Relaxed structures from a DFT study of O on N's site at the threading mixed (a+c) dislocation in AlN (P63mc)

They can include metastable forms and reference structures, such as a clean host or a free molecule. Learned potentials proposed many of the starting structures, and made any amorphous part.

The defect in the perfect supercell (Al336N335O, charge -1), relaxed in r2SCAN:
672
Lattice="17.088 -18.8346 0 20.1949 18.8346 0 0 0 9.9566" pbc="T T T"
Al 1.548 -0.871 0.156
N 17.068 -17.015 1.883
N 15.518 -14.33 1.875
N 18.641 -14.332 1.856
N 21.765 -14.33 1.874
N 10.872 -11.659 1.884
N 13.975 -11.65 1.88
N 17.085 -11.651 1.877
N 20.198 -11.651 1.877
N 23.309 -11.65 1.88
N 9.32 -8.97 1.887
N 12.424 -8.965 1.884
N 15.532 -8.964 1.882
N 18.641 -8.964 1.881
N 21.75 -8.964 1.882
N 24.859 -8.964 1.884
N 7.767 -6.282 1.889
N 10.873 -6.277 1.886
N 13.979 -6.276 1.885
N 17.087 -6.276 1.884
N 20.195 -6.276 1.884
N 23.303 -6.276 1.885
N 26.411 -6.277 1.886
N 29.516 -6.279 1.888
N 6.215 -3.595 1.89
N 9.32 -3.588 1.886
N 12.426 -3.587 1.886
N 15.533 -3.587 1.886
N 18.641 -3.587 1.886
N 21.749 -3.587 1.886
N 24.856 -3.587 1.887
N 27.963 -3.588 1.887
N 31.069 -3.59 1.887
N 4.653 -0.911 1.881
N 7.766 -0.899 1.881
N 10.873 -0.898 1.884
N 13.98 -0.898 1.886
N 17.087 -0.898 1.887
N 20.195 -0.898 1.887
N 23.302 -0.898 1.887
N 26.41 -0.898 1.887
N 29.517 -0.899 1.885
N 32.623 -0.9 1.882
N 35.737 -0.912 1.882
N 3.125 1.818 1.879
N 6.216 1.794 1.861
N 9.321 1.794 1.879
N 12.427 1.792 1.885
N 15.534 1.792 1.887
N 18.641 1.791 1.888
N 21.748 1.791 1.888
N 24.856 1.791 1.887
N 27.963 1.791 1.885
N 31.069 1.792 1.88
N 34.173 1.793 1.862
N 7.771 4.486 1.879
N 10.875 4.484 1.883
N 13.981 4.482 1.887
N 17.087 4.481 1.889
N 20.195 4.48 1.889
N 23.302 4.48 1.889
N 26.409 4.481 1.887
N 29.515 4.482 1.884
N 32.619 4.485 1.879
N 9.323 7.177 1.883
N 12.428 7.174 1.886
N 15.534 7.17 1.889
N 18.641 7.169 1.89
N 21.748 7.168 1.891
N 24.856 7.169 1.889
N 27.962 7.171 1.887
N 10.876 9.866 1.886
N 13.981 9.863 1.888
N 17.086 9.856 1.891
N 20.194 9.855 1.893
N 23.302 9.856 1.892
N 26.41 9.857 1.89
N 18.636 12.537 1.893
N 21.748 12.54 1.898
N 24.86 12.538 1.892
N 15.534 12.551 1.89
N 17.086 15.239 1.891
N 20.18 15.207 1.896
N 23.316 15.207 1.896
N 1.553 -1.052 2.056
Al 1.552 0.834 2.323
Al 17.086 -15.23 2.438
Al 20.196 -15.23 2.437
Al 4.657 0.893 2.444
Al 35.732 0.893 2.445
Al 13.987 -15.249 2.462
Al 12.429 -12.558 2.47
Al 15.531 -12.551 2.468
Al 18.641 -12.555 2.462
Al 21.751 -12.55 2.468
Al 10.874 -9.867 2.474
Al 13.979 -9.863 2.472
Al 17.087 -9.865 2.469
Al 20.195 -9.865 2.469
Al 23.303 -9.863 2.472
Al 26.409 -9.866 2.474
Al 9.32 -7.176 2.477
Al 12.426 -7.174 2.475
Al 15.533 -7.174 2.473
Al 18.641 -7.175 2.473
Al 21.749 -7.174 2.473
Al 24.857 -7.174 2.474
Al 27.963 -7.175 2.476
Al 4.667 -4.503 2.484
Al 7.765 -4.486 2.478
Al 10.871 -4.484 2.475
Al 13.979 -4.484 2.475
Al 17.087 -4.484 2.475
Al 20.195 -4.485 2.475
Al 23.303 -4.484 2.475
Al 26.411 -4.484 2.476
Al 29.518 -4.485 2.476
Al 3.132 -1.849 2.525
Al 6.208 -1.794 2.47
Al 9.315 -1.793 2.473
Al 12.423 -1.794 2.474
Al 15.532 -1.794 2.475
Al 18.64 -1.795 2.476
Al 21.749 -1.795 2.476
Al 24.858 -1.794 2.476
Al 27.966 -1.794 2.475
Al 31.075 -1.794 2.474
Al 34.181 -1.795 2.471
Al 7.76 0.898 2.463
Al 10.869 0.896 2.472
Al 13.978 0.896 2.475
Al 17.086 0.895 2.477
Al 20.195 0.895 2.477
Al 23.303 0.895 2.477
Al 26.412 0.895 2.476
Al 29.521 0.896 2.473
Al 32.63 0.897 2.464
Al 6.209 3.586 2.461
Al 9.317 3.586 2.469
Al 12.425 3.586 2.474
Al 15.533 3.585 2.477
Al 18.641 3.585 2.478
Al 21.749 3.585 2.478
Al 24.857 3.585 2.477
Al 27.965 3.585 2.475
Al 31.073 3.585 2.47
Al 7.766 6.278 2.469
Al 10.873 6.277 2.473
Al 13.979 6.275 2.476
Al 17.087 6.275 2.478
Al 20.195 6.274 2.479
Al 23.303 6.274 2.479
Al 26.411 6.275 2.477
Al 29.518 6.275 2.474
Al 12.427 8.967 2.476
Al 15.533 8.964 2.479
Al 18.641 8.964 2.481
Al 21.749 8.963 2.481
Al 24.857 8.964 2.48
Al 27.964 8.965 2.477
Al 13.981 11.658 2.478
Al 17.085 11.651 2.481
Al 20.194 11.652 2.484
Al 23.303 11.652 2.483
Al 26.412 11.652 2.48
Al 15.536 14.348 2.478
Al 18.635 14.331 2.484
Al 21.748 14.342 2.486
Al 20.169 16.985 2.525
N 17.086 -15.219 4.332
N 20.197 -15.219 4.33
N 1.554 0.896 4.314
N 4.684 0.882 4.334
N 35.705 0.881 4.335
N 13.98 -15.247 4.363
N 12.426 -12.555 4.37
N 15.531 -12.547 4.367
N 18.642 -12.548 4.364
N 21.752 -12.546 4.367
N 10.873 -9.866 4.374
N 13.979 -9.861 4.372
N 17.087 -9.86 4.369
N 20.196 -9.86 4.369
N 23.304 -9.86 4.371
N 26.41 -9.865 4.374
N 9.321 -7.177 4.377
N 12.426 -7.173 4.375
N 15.533 -7.172 4.373
N 18.641 -7.171 4.373
N 21.749 -7.171 4.373
N 24.857 -7.172 4.374
N 27.963 -7.175 4.376
N 4.664 -4.497 4.385
N 7.768 -4.489 4.378
N 10.873 -4.484 4.375
N 13.98 -4.483 4.375
N 17.087 -4.483 4.375
N 20.195 -4.482 4.375
N 23.303 -4.483 4.375
N 26.41 -4.484 4.376
N 29.516 -4.486 4.376
N 3.134 -1.819 4.412
N 6.22 -1.8 4.372
N 9.322 -1.795 4.373
N 12.427 -1.794 4.375
N 15.534 -1.794 4.375
N 18.641 -1.793 4.376
N 21.749 -1.794 4.376
N 24.856 -1.794 4.376
N 27.963 -1.795 4.375
N 31.068 -1.797 4.374
N 34.169 -1.801 4.372
N 7.772 0.896 4.364
N 10.875 0.896 4.372
N 13.981 0.896 4.375
N 17.087 0.896 4.377
N 20.195 0.895 4.377
N 23.302 0.895 4.377
N 26.409 0.895 4.376
N 29.515 0.895 4.373
N 32.618 0.895 4.365
N 6.215 3.588 4.362
N 9.322 3.588 4.37
N 12.428 3.586 4.374
N 15.534 3.585 4.377
N 18.641 3.585 4.378
N 21.748 3.584 4.378
N 24.855 3.585 4.377
N 27.962 3.585 4.375
N 31.068 3.586 4.37
N 7.769 6.281 4.369
N 10.875 6.278 4.373
N 13.981 6.276 4.376
N 17.087 6.274 4.378
N 20.195 6.274 4.379
N 23.302 6.274 4.379
N 26.409 6.274 4.377
N 29.515 6.276 4.374
N 12.428 8.967 4.376
N 15.533 8.964 4.379
N 18.64 8.963 4.38
N 21.748 8.962 4.381
N 24.856 8.963 4.38
N 27.963 8.965 4.377
N 13.981 11.656 4.378
N 17.085 11.651 4.381
N 20.194 11.651 4.384
N 23.303 11.651 4.383
N 26.411 11.652 4.38
N 15.533 14.345 4.378
N 18.637 14.337 4.386
N 21.748 14.342 4.389
N 20.167 17.016 4.413
Al 17.073 -17.031 4.855
Al 18.641 -14.353 4.947
Al 1.553 -0.898 4.907
Al 3.122 1.804 4.854
Al 6.211 1.792 4.948
Al 34.178 1.792 4.949
Al 15.541 -14.349 4.953
Al 21.742 -14.349 4.952
Al 10.876 -11.661 4.962
Al 13.981 -11.659 4.96
Al 17.088 -11.66 4.956
Al 20.194 -11.66 4.956
Al 23.301 -11.658 4.959
Al 9.321 -8.97 4.965
Al 12.427 -8.968 4.963
Al 15.534 -8.969 4.961
Al 18.641 -8.969 4.96
Al 21.748 -8.969 4.961
Al 24.856 -8.968 4.963
Al 7.766 -6.28 4.968
Al 10.872 -6.278 4.965
Al 13.98 -6.278 4.963
Al 17.087 -6.279 4.963
Al 20.195 -6.279 4.963
Al 23.302 -6.278 4.963
Al 26.41 -6.278 4.965
Al 29.517 -6.279 4.966
Al 6.212 -3.588 4.968
Al 9.317 -3.587 4.965
Al 12.425 -3.588 4.964
Al 15.533 -3.588 4.964
Al 18.641 -3.588 4.964
Al 21.749 -3.588 4.965
Al 24.857 -3.588 4.965
Al 27.965 -3.588 4.965
Al 31.072 -3.588 4.966
Al 4.667 -0.897 4.968
Al 7.764 -0.897 4.96
Al 10.87 -0.897 4.963
Al 13.978 -0.898 4.964
Al 17.086 -0.898 4.965
Al 20.195 -0.898 4.966
Al 23.303 -0.898 4.966
Al 26.411 -0.898 4.965
Al 29.519 -0.898 4.963
Al 32.626 -0.898 4.96
Al 35.723 -0.897 4.968
Al 9.317 1.793 4.959
Al 12.424 1.792 4.963
Al 15.532 1.792 4.965
Al 18.641 1.791 4.966
Al 21.749 1.791 4.967
Al 24.857 1.791 4.966
Al 27.965 1.792 4.964
Al 31.073 1.792 4.959
Al 7.763 4.483 4.956
Al 10.871 4.483 4.962
Al 13.979 4.482 4.965
Al 17.087 4.481 4.967
Al 20.195 4.481 4.968
Al 23.303 4.481 4.967
Al 26.411 4.482 4.966
Al 29.519 4.482 4.962
Al 32.627 4.483 4.956
Al 9.319 7.174 4.961
Al 12.426 7.173 4.965
Al 15.533 7.172 4.967
Al 18.641 7.171 4.969
Al 21.749 7.171 4.969
Al 24.856 7.171 4.968
Al 27.964 7.172 4.966
Al 10.874 9.865 4.965
Al 13.981 9.864 4.967
Al 17.087 9.861 4.97
Al 20.195 9.861 4.971
Al 23.302 9.861 4.971
Al 26.41 9.862 4.969
Al 18.64 12.55 4.974
Al 15.535 12.555 4.969
Al 21.748 12.553 4.974
Al 24.856 12.55 4.973
Al 17.09 15.246 4.969
Al 20.192 15.236 4.99
Al 23.305 15.237 4.99
N 17.026 -17.016 6.728
N 3.171 1.82 6.727
N 1.553 -0.856 6.841
N 6.224 1.797 6.848
N 34.166 1.796 6.849
N 18.642 -14.356 6.851
N 15.534 -14.344 6.851
N 21.75 -14.343 6.85
N 10.872 -11.659 6.862
N 13.978 -11.655 6.858
N 17.088 -11.656 6.855
N 20.195 -11.655 6.854
N 23.306 -11.654 6.858
N 9.319 -8.969 6.865
N 12.425 -8.966 6.863
N 15.534 -8.966 6.861
N 18.641 -8.965 6.859
N 21.749 -8.966 6.86
N 24.858 -8.966 6.862
N 7.766 -6.28 6.868
N 10.872 -6.277 6.865
N 13.98 -6.277 6.863
N 17.087 -6.276 6.863
N 20.195 -6.276 6.863
N 23.303 -6.277 6.863
N 26.411 -6.277 6.864
N 29.517 -6.279 6.866
N 6.211 -3.589 6.868
N 9.319 -3.588 6.865
N 12.426 -3.587 6.864
N 15.533 -3.587 6.864
N 18.641 -3.587 6.864
N 21.749 -3.587 6.864
N 24.856 -3.588 6.865
N 27.964 -3.588 6.865
N 31.071 -3.589 6.866
N 4.66 -0.897 6.864
N 7.765 -0.898 6.861
N 10.872 -0.898 6.863
N 13.98 -0.898 6.864
N 17.087 -0.898 6.865
N 20.195 -0.898 6.866
N 23.302 -0.898 6.866
N 26.41 -0.898 6.865
N 29.517 -0.899 6.864
N 32.624 -0.899 6.861
N 35.729 -0.898 6.864
N 9.322 1.793 6.859
N 12.427 1.792 6.863
N 15.534 1.792 6.865
N 18.641 1.791 6.866
N 21.748 1.791 6.867
N 24.856 1.791 6.866
N 27.963 1.791 6.864
N 31.068 1.792 6.86
N 7.77 4.488 6.855
N 10.875 4.484 6.861
N 13.981 4.482 6.865
N 17.088 4.481 6.867
N 20.195 4.48 6.868
N 23.302 4.481 6.867
N 26.409 4.481 6.865
N 29.515 4.483 6.862
N 32.62 4.487 6.856
N 9.323 7.177 6.861
N 12.428 7.174 6.864
N 15.534 7.172 6.867
N 18.641 7.17 6.869
N 21.748 7.17 6.869
N 24.855 7.17 6.868
N 27.962 7.173 6.865
N 10.876 9.866 6.864
N 13.982 9.864 6.867
N 17.088 9.861 6.869
N 20.195 9.859 6.871
N 23.302 9.86 6.87
N 26.408 9.862 6.868
N 21.748 12.55 6.874
N 15.535 12.554 6.869
N 18.642 12.552 6.873
N 24.854 12.553 6.872
N 17.09 15.245 6.869
N 20.2 15.247 6.884
N 23.296 15.248 6.884
Al 1.554 0.998 7.197
Al 13.987 -15.245 7.44
Al 12.43 -12.557 7.449
Al 15.536 -12.559 7.446
Al 18.641 -12.565 7.441
Al 21.747 -12.558 7.445
Al 13.981 -9.866 7.45
Al 17.088 -9.868 7.448
Al 20.194 -9.868 7.448
Al 23.302 -9.865 7.449
Al 4.652 0.906 7.415
Al 7.762 0.897 7.446
Al 32.629 0.897 7.447
Al 35.738 0.906 7.416
Al 6.208 3.59 7.439
Al 9.316 3.587 7.448
Al 31.074 3.586 7.448
Al 7.765 6.278 7.448
Al 17.092 -15.269 7.457
Al 20.192 -15.267 7.456
Al 10.874 -9.866 7.452
Al 26.409 -9.866 7.452
Al 9.318 -7.175 7.455
Al 12.426 -7.174 7.453
Al 15.533 -7.176 7.452
Al 18.641 -7.176 7.451
Al 21.748 -7.176 7.452
Al 24.856 -7.174 7.453
Al 27.964 -7.175 7.454
Al 4.655 -4.481 7.464
Al 7.762 -4.483 7.456
Al 10.87 -4.484 7.454
Al 13.978 -4.484 7.453
Al 17.087 -4.485 7.453
Al 20.195 -4.485 7.453
Al 23.303 -4.485 7.454
Al 26.411 -4.484 7.454
Al 29.519 -4.484 7.455
Al 3.086 -1.771 7.466
Al 6.203 -1.79 7.458
Al 9.314 -1.793 7.452
Al 12.423 -1.794 7.453
Al 15.532 -1.794 7.454
Al 18.64 -1.795 7.454
Al 21.749 -1.795 7.455
Al 24.858 -1.794 7.454
Al 27.967 -1.794 7.454
Al 31.076 -1.793 7.453
Al 34.186 -1.791 7.459
Al 10.869 0.896 7.451
Al 13.978 0.896 7.454
Al 17.086 0.895 7.455
Al 20.195 0.895 7.455
Al 23.303 0.895 7.455
Al 26.412 0.895 7.454
Al 29.52 0.896 7.452
Al 12.425 3.586 7.452
Al 15.533 3.585 7.455
Al 18.641 3.585 7.456
Al 21.749 3.585 7.456
Al 24.857 3.585 7.455
Al 27.965 3.586 7.453
Al 10.873 6.277 7.452
Al 13.98 6.276 7.455
Al 17.087 6.275 7.457
Al 20.195 6.275 7.458
Al 23.303 6.275 7.457
Al 26.41 6.275 7.455
Al 29.518 6.276 7.452
Al 12.428 8.968 7.455
Al 15.534 8.967 7.457
Al 18.641 8.966 7.459
Al 21.749 8.966 7.459
Al 24.856 8.966 7.458
Al 27.963 8.967 7.455
Al 13.983 11.659 7.456
Al 17.09 11.658 7.459
Al 20.196 11.657 7.462
Al 23.301 11.657 7.462
Al 26.407 11.659 7.458
Al 21.748 14.349 7.472
Al 15.54 14.351 7.457
Al 18.646 14.353 7.464
Al 20.215 17.062 7.466
O 18.646 -17.2 8.825
N 13.973 -15.242 9.339
N 12.424 -12.554 9.349
N 15.525 -12.539 9.344
N 18.641 -12.541 9.338
N 21.759 -12.537 9.343
N 13.977 -9.858 9.349
N 17.086 -9.858 9.348
N 20.196 -9.858 9.348
N 23.306 -9.857 9.349
N 4.628 0.902 9.317
N 7.757 0.898 9.345
N 32.633 0.897 9.346
N 35.762 0.9 9.318
N 6.222 3.594 9.338
N 9.323 3.588 9.347
N 31.067 3.586 9.348
N 7.771 6.282 9.348
N 17.053 -15.216 9.36
N 20.232 -15.211 9.359
N 10.872 -9.865 9.352
N 26.411 -9.864 9.352
N 9.319 -7.175 9.355
N 12.425 -7.171 9.353
N 15.533 -7.171 9.351
N 18.641 -7.171 9.351
N 21.75 -7.171 9.351
N 24.858 -7.171 9.352
N 27.964 -7.175 9.354
N 4.662 -4.496 9.36
N 7.764 -4.485 9.356
N 10.871 -4.483 9.354
N 13.979 -4.482 9.353
N 17.087 -4.482 9.353
N 20.195 -4.482 9.353
N 23.303 -4.482 9.353
N 26.411 -4.483 9.354
N 29.518 -4.485 9.355
N 3.085 -1.812 9.363
N 6.199 -1.791 9.357
N 9.314 -1.793 9.352
N 12.424 -1.793 9.353
N 15.533 -1.793 9.354
N 18.641 -1.793 9.354
N 21.749 -1.793 9.354
N 24.857 -1.794 9.354
N 27.965 -1.794 9.354
N 31.075 -1.794 9.353
N 34.189 -1.792 9.357
N 10.87 0.897 9.351
N 13.979 0.896 9.353
N 17.087 0.896 9.355
N 20.195 0.895 9.355
N 23.303 0.895 9.355
N 26.411 0.895 9.354
N 29.52 0.896 9.351
N 12.428 3.586 9.352
N 15.534 3.585 9.355
N 18.641 3.585 9.356
N 21.748 3.584 9.356
N 24.856 3.585 9.355
N 27.962 3.585 9.353
N 10.876 6.278 9.351
N 13.981 6.276 9.354
N 17.087 6.274 9.357
N 20.195 6.273 9.357
N 23.302 6.273 9.357
N 26.409 6.274 9.355
N 29.515 6.276 9.352
N 12.428 8.968 9.354
N 15.533 8.964 9.357
N 18.64 8.962 9.359
N 21.748 8.962 9.359
N 24.856 8.963 9.358
N 27.962 8.965 9.355
N 20.194 11.649 9.362
N 23.302 11.649 9.361
N 13.982 11.658 9.356
N 17.086 11.652 9.358
N 26.41 11.653 9.357
N 15.537 14.349 9.357
N 18.639 14.337 9.361
N 21.748 14.331 9.369
N 20.213 17.018 9.362
Al 17.177 -17.09 9.915
Al 18.641 -14.352 9.91
Al 15.527 -14.34 9.934
Al 21.758 -14.337 9.934
Al 10.875 -11.66 9.94
Al 13.979 -11.654 9.937
Al 17.087 -11.66 9.932
Al 20.196 -11.66 9.932
Al 23.305 -11.653 9.936
Al 9.32 -8.969 9.943
Al 12.425 -8.966 9.941
Al 15.533 -8.968 9.938
Al 18.641 -8.969 9.937
Al 21.749 -8.968 9.938
Al 24.857 -8.966 9.941
Al 7.764 -6.277 9.945
Al 10.871 -6.277 9.943
Al 13.979 -6.277 9.941
Al 17.087 -6.278 9.941
Al 20.195 -6.278 9.941
Al 23.303 -6.278 9.942
Al 26.411 -6.277 9.943
Al 29.518 -6.278 9.944
Al 6.204 -3.583 9.946
Al 9.314 -3.586 9.943
Al 12.423 -3.587 9.942
Al 15.532 -3.588 9.942
Al 18.641 -3.588 9.943
Al 21.749 -3.588 9.943
Al 24.857 -3.588 9.943
Al 27.966 -3.587 9.943
Al 31.075 -3.586 9.944
Al 4.617 -0.889 9.935
Al 7.751 -0.895 9.938
Al 10.866 -0.897 9.941
Al 13.977 -0.898 9.942
Al 17.086 -0.898 9.943
Al 20.195 -0.898 9.944
Al 23.304 -0.898 9.944
Al 26.413 -0.898 9.943
Al 29.523 -0.897 9.941
Al 32.638 -0.896 9.938
Al 35.773 -0.89 9.935
Al 3.024 1.756 9.912
Al 6.185 1.797 9.918
Al 9.309 1.793 9.936
Al 12.422 1.792 9.941
Al 15.532 1.792 9.944
Al 18.64 1.791 9.945
Al 21.749 1.791 9.945
Al 24.858 1.791 9.944
Al 27.968 1.792 9.942
Al 31.081 1.792 9.937
Al 34.206 1.796 9.919
Al 7.766 4.483 9.935
Al 10.871 4.483 9.94
Al 13.979 4.482 9.943
Al 17.087 4.481 9.945
Al 20.195 4.481 9.946
Al 23.303 4.481 9.946
Al 26.411 4.481 9.944
Al 29.519 4.482 9.94
Al 32.625 4.482 9.935
Al 9.321 7.175 9.94
Al 12.427 7.174 9.943
Al 15.533 7.172 9.945
Al 18.641 7.171 9.947
Al 21.749 7.171 9.947
Al 24.857 7.171 9.946
Al 27.964 7.172 9.944
Al 10.875 9.866 9.943
Al 13.982 9.865 9.945
Al 17.087 9.861 9.947
Al 20.195 9.86 9.949
Al 23.302 9.86 9.949
Al 26.409 9.862 9.946
Al 15.537 12.556 9.946
Al 18.641 12.55 9.95
Al 24.855 12.552 9.949
Al 17.097 15.25 9.946
Al 21.748 12.548 9.955
Al 20.198 15.24 9.952
Al 23.297 15.243 9.951
